Relaxed point defects in Ag2BeSnS4 (I-4)

Each is one defect in a periodic cell, named by the atoms that it adds and removes. Nearby atoms may have rearranged, and its site needn't be the most stable one. Unless it was free, the lattice is the bulk crystal's, which may come from another functional.

Be in place of one Sn atom (Ag12Be7S24Sn5, charge -2), relaxed in r2SCAN+rVV10:
48
Lattice="-8.5671 2.8557 -5.1269 -2.8557 8.5671 5.1269 2.8557 8.5671 -5.1269" pbc="T T T"
Ag -5.706 11.421 -10.205
Be -2.948 11.396 -7.606
Ag -5.606 8.669 -7.505
Ag -5.811 14.197 -7.487
S -7.278 6.923 -6.528
S -4.266 10.433 -6.369
S -7.133 12.401 -6.378
Ag -2.916 8.683 -5.218
Ag -8.444 14.165 -5.215
Sn -5.713 5.703 -5.14
Be -5.699 11.419 -5.139
Sn -0.003 11.431 -5.099
Sn -5.726 17.125 -5.141
Ag -8.469 8.686 -5.003
Ag -2.995 14.198 -5.048
S -6.682 9.989 -3.892
S -4.723 12.852 -3.885
S -6.917 4.191 -3.696
S 1.199 7.228 -3.702
S -4.503 7.263 -3.742
S -1.161 9.852 -3.694
S -6.939 15.6 -3.715
Ag -8.453 11.316 -2.752
Be -5.74 8.641 -2.666
Ag -2.953 11.507 -2.745
Be -5.702 14.192 -2.673
Ag -2.862 5.711 -2.555
Be -0.004 14.261 -2.571
Ag -2.887 17.107 -2.554
Be 0.085 8.594 -2.481
S -1.308 1.658 -1.406
S -4.405 4.057 -1.391
S -7.006 7.411 -1.441
S -1.304 7.363 -1.402
S -10.128 9.788 -1.431
S -4.401 9.774 -1.423
S -1.29 13.041 -1.413
S -7.041 13.067 -1.439
S -4.455 15.43 -1.405
Sn -2.865 8.568 -0.01
Ag -5.749 11.405 0.001
Sn -2.844 14.276 -0.023
S -1.62 4.422 1.404
S -4.074 6.974 1.372
S -7.425 10.127 1.429
S -1.656 10.112 1.404
S -4.049 12.707 1.384
Be -2.846 11.419 2.558

Be in place of one Sn atom (Ag12Be7S24Sn5, charge -1, atomic moments summing to 0.8 μB), relaxed in r2SCAN+rVV10:
48
Lattice="-8.5671 2.8557 -5.1269 -2.8557 8.5671 5.1269 2.8557 8.5671 -5.1269" pbc="T T T"
Ag -5.698 11.425 -10.217
Be -2.943 11.412 -7.609
Ag -5.637 8.692 -7.433
Ag -5.809 14.206 -7.447
S -7.269 6.905 -6.536
S -7.123 12.401 -6.368
S -4.261 10.437 -6.346
Ag -8.437 14.207 -5.272
Ag -2.922 8.682 -5.196
Sn -5.71 5.684 -5.135
Be -5.703 11.424 -5.102
Sn -5.728 17.141 -5.133
Ag -8.466 8.667 -5.03
Ag -3.024 14.217 -5.044
S -6.699 9.983 -3.893
S -4.723 12.858 -3.859
S -6.943 4.199 -3.671
S 1.226 7.227 -3.686
S -4.507 7.251 -3.741
S -1.148 9.845 -3.704
S -6.946 15.607 -3.701
Ag -8.476 11.301 -2.754
Ag -2.947 11.485 -2.783
Be -5.739 8.633 -2.675
Ag -2.865 5.69 -2.558
Be -5.714 14.203 -2.642
Ag -2.893 17.109 -2.556
Be 0.083 8.576 -2.472
S -4.399 9.783 -1.456
S -1.291 1.649 -1.425
S -4.418 4.055 -1.371
S -7.008 7.415 -1.434
S -1.302 7.355 -1.412
S -10.134 9.786 -1.434
S -7.05 13.04 -1.443
S -1.308 13.046 -1.438
S -4.458 15.442 -1.392
Sn -2.834 2.862 0.011
Sn -2.862 8.57 -0.028
Ag -5.73 11.397 -0.008
Sn -2.847 14.276 -0.009
S -1.608 4.416 1.407
S -4.077 6.983 1.355
S -7.422 10.142 1.43
S -1.623 10.119 1.367
S -4.049 12.703 1.384
Be -2.858 5.698 2.538
Be -2.833 11.411 2.535

Sn in place of one S atom (Ag12Be6S23Sn7, charge -2), loosely relaxed in r2SCAN+rVV10:
48
Lattice="-8.5671 2.8557 -5.1269 -2.8557 8.5671 5.1269 2.8557 8.5671 -5.1269" pbc="T T T"
Ag -5.56 8.531 -7.76
Be -2.856 10.965 -7.682
S -7.251 7.032 -6.687
S -4.105 9.987 -6.353
S -7.329 12.524 -6.389
Sn -5.847 5.705 -5.156
Ag -8.557 8.52 -5.119
Sn -5.655 11.387 -5.107
Ag -8.576 14.321 -5.109
Ag -2.576 8.494 -4.906
S -4.528 7.349 -3.842
S -6.794 15.559 -3.822
Sn -7.25 3.909 -3.663
S -6.899 9.871 -3.705
S -0.987 9.917 -3.683
S -4.399 12.943 -3.737
S 1.146 7.163 -3.628
Ag -3.037 5.619 -2.624
Be -5.657 8.577 -2.602
Ag -2.723 11.353 -2.596
Be -5.594 14.282 -2.635
Ag -8.621 5.789 -2.548
Be -0.04 8.518 -2.503
Ag -8.464 11.506 -2.507
S -5.163 4.241 -2.051
S -6.941 13.241 -1.491
S -1.393 7.287 -1.419
S -6.93 7.393 -1.411
S -4.421 9.816 -1.384
S -1.259 13.153 -1.377
S -4.318 15.486 -1.438
S -1.253 1.888 -1.293
S -10.08 9.901 -1.328
Ag -0.465 16.976 -0.254
Sn -3.033 3.315 -0.057
Sn -8.486 8.584 -0.059
Ag -5.916 11.473 -0.066
Ag -5.555 5.659 -0.007
Sn -2.86 8.584 -0.007
Sn -2.891 14.219 0.036
S -4.041 7.024 1.42
S -1.657 10.126 1.401
S -4.132 12.657 1.367
S -7.209 9.927 1.471
S -1.571 4.563 1.606
Be -2.766 5.818 2.625
Be -2.848 11.458 2.555
Ag -5.461 8.624 2.835

Sn in place of one S atom (Ag12Be6S23Sn7, charge -1, atomic moments summing to 0.6 μB), loosely relaxed in r2SCAN+rVV10:
48
Lattice="-8.5671 2.8557 -5.1269 -2.8557 8.5671 5.1269 2.8557 8.5671 -5.1269" pbc="T T T"
Ag -5.59 8.515 -7.868
Be -2.834 10.953 -7.556
Ag -5.957 14.35 -7.299
S -7.264 7.062 -6.713
S -4.156 9.953 -6.395
S -7.304 12.456 -6.37
Sn -5.807 5.809 -5.204
Sn -5.643 11.333 -5.047
Ag -2.55 8.552 -4.944
S -4.478 7.376 -3.842
S -6.81 15.523 -3.834
S 1.147 7.178 -3.676
S -6.915 9.832 -3.673
S -0.964 9.951 -3.691
S -4.412 12.926 -3.709
Sn -7.294 4.062 -3.631
Ag -3.009 5.618 -2.655
Be -0.043 8.505 -2.551
Be -5.65 8.55 -2.592
Ag -2.731 11.326 -2.584
Be -5.617 14.277 -2.614
Ag -8.486 11.491 -2.522
S -5.205 4.267 -2.095
S -6.978 13.226 -1.472
S -4.33 15.497 -1.459
S -6.906 7.337 -1.382
S -1.381 7.295 -1.443
S -4.43 9.797 -1.378
S -1.251 13.144 -1.408
S -1.257 1.886 -1.324
S -10.075 9.895 -1.31
Ag -0.408 17.029 -0.237
Sn -2.987 3.323 -0.057
Sn -8.493 8.554 -0.058
Ag -5.874 11.476 -0.072
Ag -5.507 5.579 0.047
Ag 0.003 5.688 -0.015
Sn -2.847 8.578 -0.019
Ag -0.017 11.443 -0.033
Sn -2.884 14.225 -0.004
S -4.117 12.669 1.346
S -4.016 7.019 1.416
S -7.272 9.985 1.44
S -1.643 10.128 1.388
S -1.509 4.543 1.609
Be -2.84 11.462 2.533
Be -2.745 5.809 2.613
Ag -5.484 8.637 2.782

Sn in place of one Ag atom (Ag11Be6S24Sn7, charge +3), relaxed in r2SCAN+rVV10:
48
Lattice="-8.5671 2.8557 -5.1269 -2.8557 8.5671 5.1269 2.8557 8.5671 -5.1269" pbc="T T T"
Ag -5.713 8.505 -7.65
Be -2.87 11.32 -7.626
S -7.218 12.645 -6.562
S -7.323 6.934 -6.533
S -4.179 10.178 -6.511
Sn -5.662 5.793 -5.243
Ag -2.928 8.507 -5.068
Sn -5.706 11.433 -5.113
Ag -8.544 14.228 -5.122
Sn -0.131 11.478 -5.025
Sn -5.64 17.097 -5.016
S -6.971 4.139 -3.761
S 1.248 7.276 -3.776
S -4.566 7.21 -3.659
S -1.242 9.823 -3.723
S -6.913 9.856 -3.745
S -4.496 12.993 -3.737
S -6.927 15.555 -3.719
Be -5.73 8.595 -2.569
Ag -8.484 11.432 -2.615
Ag -2.889 11.416 -2.56
Be -5.702 14.261 -2.581
Be -0.099 14.29 -2.634
Ag -2.913 17.112 -2.583
Ag -2.847 5.723 -2.528
Ag -8.59 5.805 -2.524
Be 0.003 8.654 -2.524
S -1.26 7.375 -1.457
S -1.289 1.632 -1.362
S -4.429 4.053 -1.439
S -7.04 7.402 -1.418
S -10.147 9.827 -1.372
S -4.421 9.769 -1.411
S -1.25 13.034 -1.433
S -6.982 13.057 -1.4
S -4.439 15.483 -1.385
Sn -2.836 8.571 -0.062
Sn -2.89 14.168 -0.129
Ag -5.716 5.738 0.002
Ag -0.024 5.76 0.013
Ag -5.636 11.446 0.022
S -1.675 4.463 1.391
S -4.073 7.054 1.372
S -1.623 10.081 1.391
S -7.337 10.177 1.412
S -4.015 12.736 1.446
Be -2.754 11.416 2.482
Sn -2.866 8.573 5.117

Sn in place of one Ag atom (Ag11Be6S24Sn7, charge +1), loosely relaxed in r2SCAN+rVV10:
48
Lattice="-8.5671 2.8557 -5.1269 -2.8557 8.5671 5.1269 2.8557 8.5671 -5.1269" pbc="T T T"
Ag -5.722 8.52 -7.704
Be -2.835 11.401 -7.682
Sn -5.716 14.274 -7.621
S -4.17 10.206 -6.571
S -7.277 6.9 -6.514
S -7.41 12.469 -6.4
Sn -5.627 5.745 -5.193
Sn -0.055 11.388 -5.163
Ag -8.531 8.592 -5.119
Ag -2.854 8.565 -5.138
Ag 2.804 8.557 -5.102
Sn -5.698 11.335 -5.092
Ag -2.84 14.266 -5.101
S -6.808 4.083 -3.847
S -4.522 12.969 -3.772
S -6.886 15.573 -3.761
S 1.185 7.241 -3.716
S -4.498 7.268 -3.711
S -6.905 9.829 -3.678
S -1.202 9.844 -3.719
Ag -2.88 5.655 -2.592
Be -0.061 8.475 -2.578
Be -5.642 8.614 -2.554
Ag -8.563 11.432 -2.565
Ag -2.821 11.472 -2.593
Be -5.687 14.276 -2.6
Ag -2.847 17.14 -2.533
S -6.968 13.077 -1.453
S -1.29 1.673 -1.39
S -4.457 4.057 -1.405
S -1.352 7.307 -1.419
S -10.128 9.789 -1.414
S -4.353 9.818 -1.425
S -1.288 13.103 -1.417
S -4.413 15.468 -1.419
S -6.896 7.507 -1.277
Sn -2.844 8.579 -0.007
Sn -8.593 8.652 0.046
Ag -5.701 11.427 -0.004
Ag -0.016 11.471 0.001
Sn -2.867 14.266 -0.009
S -1.752 4.49 1.314
S -4.068 7.046 1.405
S -7.331 10.146 1.44
S -1.647 10.126 1.406
S -4.042 12.706 1.401
Be -2.85 11.415 2.55
Be -2.898 5.763 2.567

Sn in place of one Ag atom (Ag11Be6S24Sn7, charge +2, atomic moments summing to 0.7 μB), loosely relaxed in r2SCAN+rVV10:
48
Lattice="-8.5671 2.8557 -5.1269 -2.8557 8.5671 5.1269 2.8557 8.5671 -5.1269" pbc="T T T"
Ag -5.696 8.517 -7.69
Be -2.863 11.376 -7.666
S -4.182 10.212 -6.557
S -7.24 12.627 -6.566
S -7.295 6.928 -6.526
Sn -5.66 5.784 -5.187
Ag -2.889 8.571 -5.124
Sn -5.708 11.429 -5.125
Sn -0.114 11.484 -5.07
Ag -8.561 14.217 -5.116
Ag -2.844 14.307 -5.084
Sn -5.628 17.067 -5.073
S -6.912 4.189 -3.734
S 1.175 7.224 -3.715
S -4.51 7.268 -3.704
S -1.224 9.845 -3.728
S -6.901 9.857 -3.74
S -4.504 12.981 -3.732
S -6.916 15.548 -3.737
Ag -8.592 5.773 -2.557
Be -5.708 8.582 -2.573
Ag -8.501 11.436 -2.59
Be -5.709 14.26 -2.586
Be -0.046 14.259 -2.601
Ag -2.854 5.723 -2.542
Be -0.023 8.611 -2.534
Ag -2.879 11.422 -2.549
Ag -2.902 17.124 -2.547
S -1.359 1.721 -1.416
S -4.453 4.077 -1.428
S -6.99 7.356 -1.425
S -1.291 7.38 -1.416
S -10.054 9.728 -1.428
S -4.423 9.767 -1.397
S -6.992 13.074 -1.405
S -1.265 13.054 -1.4
S -4.441 15.476 -1.403
Sn -2.902 14.2 -0.072
Ag -0.006 5.745 0.009
Sn -2.857 8.568 -0.015
Ag -5.688 11.428 0.009
S -1.67 4.438 1.385
S -4.056 7.042 1.436
S -7.363 10.145 1.4
S -1.654 10.095 1.43
S -4.056 12.72 1.424
Be -2.807 11.447 2.513
Sn -2.866 8.56 5.096

Sn in place of one Be atom (Ag12Be5S24Sn7, charge +2), relaxed in r2SCAN+rVV10:
48
Lattice="-8.5671 2.8557 -5.1269 -2.8557 8.5671 5.1269 2.8557 8.5671 -5.1269" pbc="T T T"
Be -2.863 11.418 -7.689
Ag -5.767 14.318 -7.681
Ag -5.782 8.589 -7.584
S -4.123 10.162 -6.562
S -7.273 6.905 -6.515
S -7.263 12.615 -6.548
Sn -5.762 11.296 -5.241
Ag -8.567 2.905 -5.113
Sn -5.832 5.741 -5.003
Ag -2.92 8.663 -4.968
S -4.327 12.832 -3.927
S -7.089 15.684 -3.934
S -4.51 7.246 -3.688
S 1.248 7.302 -3.701
S -6.904 9.857 -3.708
S -1.146 9.864 -3.726
S -6.962 4.135 -3.648
Ag -8.646 11.357 -2.681
Be -5.701 8.56 -2.565
Be 0.001 8.558 -2.566
Sn -5.708 14.259 -2.56
Ag -2.848 5.709 -2.507
Ag -2.789 11.318 -2.481
S -1.33 13.102 -1.469
S -1.273 1.68 -1.393
S -4.404 4.021 -1.428
S -7.024 7.377 -1.433
S -1.284 7.369 -1.417
S -10.197 9.81 -1.425
S -4.413 9.753 -1.406
S -7.145 12.878 -1.2
S -4.271 15.662 -1.227
Ag -5.593 5.793 -0.126
Sn -8.543 8.685 -0.128
Ag -0.133 11.344 -0.128
Sn -2.838 2.87 -0.007
Ag -0.009 5.73 0.014
Sn -2.835 8.562 -0.02
Sn -2.733 14.238 0.098
Ag -5.599 11.286 0.163
S -1.665 4.438 1.395
S -4.053 7.023 1.381
S -7.399 10.096 1.432
S -1.671 10.132 1.402
S -4.038 12.74 1.436
Be -2.866 5.724 2.518
Ag -5.606 8.661 2.474
Be -2.856 11.417 2.57

Sn in place of one Be atom (Ag12Be5S24Sn7, charge +1, atomic moments summing to 0.7 μB), loosely relaxed in r2SCAN+rVV10:
48
Lattice="-8.5671 2.8557 -5.1269 -2.8557 8.5671 5.1269 2.8557 8.5671 -5.1269" pbc="T T T"
Be -2.872 11.379 -7.68
Ag -5.742 8.494 -7.592
Ag -5.82 14.368 -7.618
S -4.092 10.083 -6.572
S -7.267 6.883 -6.473
S -7.254 12.588 -6.515
Sn -5.689 11.283 -5.252
Ag -8.555 2.887 -5.091
Sn -5.864 5.663 -4.95
Ag -2.902 8.6 -4.944
S -4.269 12.797 -3.999
S -7.113 15.72 -4.023
S -4.547 7.228 -3.681
S -6.892 9.87 -3.735
S -1.131 9.866 -3.703
S 1.302 7.285 -3.628
S -7.032 4.127 -3.536
Ag -8.615 11.398 -2.728
Be -5.717 8.571 -2.576
Be 0.031 8.558 -2.557
Ag -2.843 5.716 -2.528
Ag -2.816 11.328 -2.515
Sn -5.725 14.239 -2.522
S -4.386 4.001 -1.452
S -10.217 9.866 -1.503
S -1.355 13.124 -1.488
S -1.245 1.688 -1.382
S -7.049 7.43 -1.432
S -1.283 7.379 -1.422
S -4.42 9.763 -1.413
S -4.164 15.746 -1.198
S -7.259 12.768 -1.084
Ag -5.622 5.796 -0.176
Ag -0.134 11.363 -0.16
Sn -8.604 8.723 -0.144
Sn -2.841 2.858 -0.006
Ag -0.007 5.737 0.014
Sn -2.841 8.572 -0.027
Sn -2.713 14.294 0.103
Ag -5.583 11.297 0.182
S -4.076 7.022 1.335
S -1.685 4.455 1.383
S -7.412 10.081 1.422
S -1.674 10.158 1.376
S -4.005 12.762 1.43
Be -2.895 5.741 2.505
Ag -5.577 8.689 2.459
Be -2.843 11.438 2.576

One Be vacancy (Ag24Be11S48Sn12, charge -2), relaxed in r2SCAN+rVV10:
95
Lattice="-5.7114 5.7114 -10.2538 -8.5671 -8.5671 -5.1269 -8.5671 8.5671 5.1269" pbc="T T T"
S -12.619 -1.563 -13.963
Ag -14.27 -0.016 -12.708
S -12.737 -4.107 -11.734
S -18.404 1.658 -11.671
S -12.725 1.694 -11.637
Ag -11.425 -5.679 -10.262
Sn -19.966 2.85 -10.272
Sn -14.206 -2.869 -10.231
Ag -11.554 -0.071 -10.196
Ag -17.027 0.057 -10.206
Sn -8.597 2.822 -10.24
Sn -14.356 2.853 -10.237
Ag -11.423 5.692 -10.229
Ag -5.711 5.699 -10.246
S -9.793 1.265 -8.85
S -18.774 4.41 -8.86
S -13.084 4.413 -8.865
S -7.388 4.395 -8.864
S -9.755 7.005 -8.853
S -9.754 -4.419 -8.829
S -13.177 -1.324 -8.801
S -15.385 1.301 -8.815
S -15.473 6.998 -8.843
Ag -11.43 -2.793 -7.836
Ag -17.114 2.772 -7.815
Ag -5.73 2.802 -7.754
Be -8.595 -0.03 -7.681
Be -19.985 5.682 -7.692
Be -14.262 5.679 -7.688
Be -8.55 5.714 -7.681
Ag -17.139 8.548 -7.671
Ag -11.411 8.561 -7.682
Ag -11.479 2.827 -7.551
S -15.6 -1.11 -6.56
S -12.962 1.104 -6.569
S -9.867 -6.894 -6.495
S -9.854 -1.201 -6.496
S -7.277 1.186 -6.537
S -15.567 4.489 -6.522
S -9.868 4.516 -6.547
S -18.707 6.891 -6.517
S -12.972 6.894 -6.522
S -7.259 6.858 -6.511
S -15.577 10.203 -6.493
Ag -14.232 2.732 -5.191
Sn -11.433 -5.682 -5.114
Ag -8.582 -2.862 -5.124
Sn -5.698 0.012 -5.138
Sn -11.418 0.079 -5.135
Ag -8.59 2.85 -5.128
Sn -17.128 5.688 -5.136
Sn -11.405 5.71 -5.113
Ag -14.278 8.529 -5.108
S -12.591 -1.569 -3.772
S -12.589 9.84 -3.757
S -10.206 -4.168 -3.692
S -6.877 -1.571 -3.748
S -15.979 1.544 -3.729
S -4.523 1.571 -3.717
S -12.611 4.135 -3.731
S -6.91 4.127 -3.748
S -15.945 7.249 -3.718
S -10.192 7.263 -3.728
S -10.176 1.555 -3.649
Ag -14.265 -0.011 -2.674
Be -11.414 -2.82 -2.585
Ag -8.458 0.009 -2.56
Be -17.126 2.836 -2.557
Be -11.404 2.856 -2.553
Be -5.72 2.892 -2.554
Ag -14.264 5.695 -2.584
Be -11.382 8.569 -2.563
Be -5.718 -2.872 -2.548
Ag -2.899 0.046 -2.507
Ag -8.495 5.711 -2.423
S -10.095 -1.611 -1.48
S -4.422 -1.672 -1.393
S -12.725 1.654 -1.409
S -6.977 1.683 -1.356
S -15.831 4.048 -1.391
S -10.132 4.057 -1.369
S -4.409 4.083 -1.395
S -12.714 7.372 -1.416
S -10.144 9.759 -1.365
Ag -5.798 5.799 -0.066
Ag -11.405 -0.024 -0.03
Sn -14.276 2.841 0.006
Sn -8.567 2.861 0.027
Ag -11.414 5.742 0.029
Sn -8.577 8.484 -0.002
S -13.079 4.402 1.409
S -7.377 4.419 1.435
S -9.818 7.021 1.504
Be -8.59 5.709 2.594
S -7.259 6.909 3.725
